Relaxed crystal structures

LiRhAl2 (Fm-3m), relaxed in r2SCAN:
{"group": "Fm-3m", "cell": {"a": 5.993}, "sites": [["Li", "4b", 0.5, 0.5, 0.5], ["Al", "8c", 0.25, 0.25, 0.25], ["Rh", "4a", 0, 0, 0]]}

LiCu2Al (Fm-3m), relaxed in r2SCAN:
{"group": "Fm-3m", "cell": {"a": 5.832}, "sites": [["Li", "4b", 0.5, 0.5, 0.5], ["Cu", "8c", 0.25, 0.25, 0.25], ["Al", "4a", 0, 0, 0]]}

Li2Cu4AlSi (P4/mmm), relaxed in r2SCAN:
{"group": "P4/mmm", "cell": {"a": 4.021, "c": 5.928}, "sites": [["Al", "1a", 0, 0, 0], ["Si", "1d", 0.5, 0.5, 0.5], ["Li", "1b", 0, 0, 0.5], ["Li", "1c", 0.5, 0.5, 0], ["Cu", "4i", 0, 0.5, 0.263]]}

LiAlGe (F-43m), relaxed in r2SCAN:
{"group": "F-43m", "cell": {"a": 5.969}, "sites": [["Li", "4b", 0.5, 0.5, 0.5], ["Ge", "4c", 0.25, 0.25, 0.25], ["Al", "4a", 0, 0, 0]]}

Li5Cu10Al2Si3 (I4/mmm), relaxed in r2SCAN:
{"group": "I4/mmm", "cell": {"a": 4.06, "c": 28.856}, "sites": [["Si", "2a", 0, 0, 0], ["Si", "4e", 0, 0, 0.2], ["Al", "4e", 0, 0, 0.3993], ["Li", "4e", 0, 0, 0.101], ["Li", "4e", 0, 0, 0.2984], ["Li", "2b", 0, 0, 0.5], ["Cu", "8g", 0, 0.5, 0.0479], ["Cu", "8g", 0, 0.5, 0.1534], ["Cu", "4d", 0, 0.5, 0.25]]}

Li5Cu10Al2Si3 (C2/m), relaxed in r2SCAN:
{"group": "C2/m", "cell": {"a": 12.923, "b": 5.729, "c": 9.081, "beta": 134.93}, "sites": [["Si", "2a", 0, 0, 0], ["Si", "4i", 0.3993, 0, 0.5979], ["Al", "4i", 0.2008, 0, 0.8023], ["Li", "2b", 0, 0.5, 0], ["Li", "4i", 0.7042, 0, 0.8069], ["Li", "4i", 0.8984, 0, 0.5909], ["Cu", "8j", 0.0909, 0.2503, 0.8924], ["Cu", "8j", 0.1964, 0.2439, 0.3008], ["Cu", "4h", 0, 0.2618, 0.5]]}

Li5Cu9Al2Si4 (P-4m2), relaxed in r2SCAN:
{"group": "P-4m2", "cell": {"a": 4.076, "c": 14.432}, "sites": [["Li", "1a", 0, 0, 0], ["Cu", "1b", 0.5, 0.5, 0], ["Si", "2g", 0, 0.5, 0.1036], ["Li", "2g", 0, 0.5, 0.9018], ["Cu", "2e", 0, 0, 0.1976], ["Cu", "2f", 0.5, 0.5, 0.1982], ["Li", "2g", 0, 0.5, 0.2945], ["Si", "2g", 0, 0.5, 0.7032], ["Cu", "2e", 0, 0, 0.3932], ["Cu", "2f", 0.5, 0.5, 0.3945], ["Al", "2g", 0, 0.5, 0.5013]]}

Li5Cu9Al2Si4 (P-4m2), relaxed in PBEsol:
{"group": "P-4m2", "cell": {"a": 4.058, "c": 14.411}, "sites": [["Li", "1a", 0, 0, 0], ["Cu", "1b", 0.5, 0.5, 0], ["Si", "2g", 0, 0.5, 0.1028], ["Li", "2g", 0, 0.5, 0.9024], ["Cu", "2e", 0, 0, 0.197], ["Cu", "2f", 0.5, 0.5, 0.1975], ["Li", "2g", 0, 0.5, 0.294], ["Si", "2g", 0, 0.5, 0.7046], ["Cu", "2e", 0, 0, 0.3924], ["Cu", "2f", 0.5, 0.5, 0.3937], ["Al", "2g", 0, 0.5, 0.5004]]}

Li2AgAl (F-43m), relaxed in r2SCAN:
{"group": "F-43m", "cell": {"a": 6.272}, "sites": [["Li", "4a", 0, 0, 0], ["Li", "4c", 0.25, 0.25, 0.25], ["Ag", "4b", 0.5, 0.5, 0.5], ["Al", "4d", 0.75, 0.75, 0.75]]}

Li5Cu9Al2Si4 (Pmm2), relaxed in r2SCAN:
{"group": "Pmm2", "cell": {"a": 4.079, "b": 4.075, "c": 14.42}, "sites": [["Al", "1b", 0, 0.5, 0], ["Al", "1c", 0.5, 0, -0.0027], ["Cu", "1a", 0, 0, 0.1052], ["Cu", "1d", 0.5, 0.5, 0.1048], ["Si", "1b", 0, 0.5, 0.1996], ["Li", "1c", 0.5, 0, 0.2061], ["Li", "1a", 0, 0, 0.3033], ["Cu", "1d", 0.5, 0.5, 0.304], ["Si", "1c", 0.5, 0, 0.406], ["Li", "1b", 0, 0.5, 0.4039], ["Cu", "1a", 0, 0, 0.5012], ["Cu", "1d", 0.5, 0.5, 0.502], ["Si", "1b", 0, 0.5, 0.6003], ["Li", "1c", 0.5, 0, 0.5989], ["Cu", "1a", 0, 0, 0.6963], ["Cu", "1d", 0.5, 0.5, 0.6982], ["Si", "1c", 0.5, 0, 0.7954], ["Li", "1b", 0, 0.5, 0.7937], ["Cu", "1a", 0, 0, 0.8935], ["Cu", "1d", 0.5, 0.5, 0.8924]]}

Li5Cu9Al2Si4 (P3m1), relaxed in r2SCAN:
{"group": "P3m1", "cell": {"a": 4.072, "c": 17.708}, "sites": [["Si", "1a", 0, 0, 0], ["Al", "1b", "1/3", "2/3", 0.0627], ["Li", "1a", 0, 0, 0.1487], ["Si", "1b", "1/3", "2/3", 0.2044], ["Cu", "1c", "2/3", "1/3", 0.2302], ["Li", "1a", 0, 0, 0.2916], ["Li", "1b", "1/3", "2/3", 0.3457], ["Si", "1c", "2/3", "1/3", 0.4034], ["Cu", "1a", 0, 0, 0.4371], ["Li", "1b", "1/3", "2/3", 0.4871], ["Cu", "1c", "2/3", "1/3", 0.5364], ["Al", "1a", 0, 0, 0.5862], ["Cu", "1b", "1/3", "2/3", 0.6324], ["Cu", "1c", "2/3", "1/3", 0.6762], ["Cu", "1a", 0, 0, 0.7274], ["Cu", "1b", "1/3", "2/3", 0.7752], ["Si", "1c", "2/3", "1/3", 0.8133], ["Cu", "1a", 0, 0, 0.8653], ["Li", "1b", "1/3", "2/3", 0.9125], ["Cu", "1c", "2/3", "1/3", 0.9656]]}
